Relaxed structures: Pnma GeS(100) on Fm-3m MgS(100)

5 cells of GeS(100) on 6 of MgS(100), with [010] along [011]; the film is strained by +1.7% and −0.3% in the plane and −0.2% along its normal. The learned potential PET-MAD placed the film on the substrate, for up to three pairs of terminations. DFT then relaxed up to 6 Å on each side of the interface, with the rest of the substrate held and the rest of the film rigid, and the same atoms of each slab alone.

The strained slab of Pnma GeS(100) alone (50 Ge and 50 S atoms), relaxed in r2SCAN+rVV10:
100
Lattice="3.6629 0 0 0 21.9777 0 0 0 38.4" pbc="T T F"
Ge 1.924 2.585 7.325
Ge 1.923 6.983 7.325
Ge 1.924 11.377 7.325
Ge 1.925 15.771 7.326
Ge 1.924 20.166 7.326
S 0.093 0.995 7.608
S 0.092 5.392 7.608
S 0.092 9.787 7.607
S 0.093 14.181 7.61
S 0.093 18.576 7.609
S 1.924 3.18 9.654
S 1.924 7.577 9.655
S 1.924 11.971 9.655
S 1.924 16.366 9.656
S 1.924 20.762 9.655
Ge 0.093 0.378 9.945
Ge 0.093 4.773 9.945
Ge 0.093 9.169 9.944
Ge 0.093 13.564 9.947
Ge 0.093 17.959 9.946
Ge 1.93 1.413 12.633
Ge 1.93 5.809 12.633
Ge 1.93 10.204 12.633
Ge 1.93 14.6 12.633
Ge 1.93 18.995 12.633
S 0.095 3.002 12.917
S 0.095 7.398 12.917
S 0.095 11.793 12.917
S 0.095 16.189 12.917
S 0.095 20.584 12.917
S 1.932 0.805 14.988
S 1.932 5.201 14.988
S 1.932 9.596 14.988
S 1.932 13.992 14.988
S 1.932 18.387 14.988
Ge 0.097 3.609 15.271
Ge 0.097 8.005 15.271
Ge 0.097 12.4 15.271
Ge 0.097 16.796 15.271
Ge 0.097 21.191 15.271
Ge 1.929 2.534 17.874
Ge 1.929 6.93 17.874
Ge 1.929 11.325 17.874
Ge 1.929 15.721 17.874
Ge 1.929 20.116 17.874
S 0.101 0.946 18.169
S 0.101 5.342 18.169
S 0.101 9.737 18.169
S 0.101 14.133 18.169
S 0.101 18.528 18.169
S 1.937 3.144 20.224
S 1.937 7.539 20.224
S 1.937 11.935 20.224
S 1.937 16.331 20.224
S 1.937 20.726 20.224
Ge 0.109 0.339 20.52
Ge 0.109 4.734 20.52
Ge 0.109 9.13 20.52
Ge 0.109 13.525 20.52
Ge 0.109 17.921 20.52
Ge 1.93 1.413 23.127
Ge 1.93 5.809 23.127
Ge 1.93 10.204 23.127
Ge 1.93 14.6 23.127
Ge 1.93 18.995 23.127
S 0.095 3.002 23.411
S 0.095 7.398 23.411
S 0.095 11.793 23.411
S 0.095 16.189 23.411
S 0.095 20.584 23.411
S 1.932 0.805 25.482
S 1.932 5.201 25.482
S 1.932 9.596 25.482
S 1.932 13.992 25.482
S 1.932 18.387 25.482
Ge 0.097 3.609 25.766
Ge 0.097 8.005 25.766
Ge 0.097 12.4 25.766
Ge 0.097 16.796 25.766
Ge 0.097 21.191 25.766
Ge 1.927 2.596 28.478
Ge 1.927 6.992 28.478
Ge 1.927 11.387 28.478
Ge 1.927 15.783 28.478
Ge 1.927 20.178 28.478
S 0.098 1.004 28.775
S 0.098 5.399 28.775
S 0.098 9.795 28.775
S 0.098 14.19 28.775
S 0.098 18.586 28.775
S 1.927 3.212 30.805
S 1.927 7.608 30.805
S 1.927 12.004 30.805
S 1.927 16.399 30.805
S 1.927 20.795 30.805
Ge 0.095 0.413 31.108
Ge 0.095 4.808 31.108
Ge 0.095 9.204 31.108
Ge 0.095 13.599 31.108
Ge 0.095 17.995 31.108
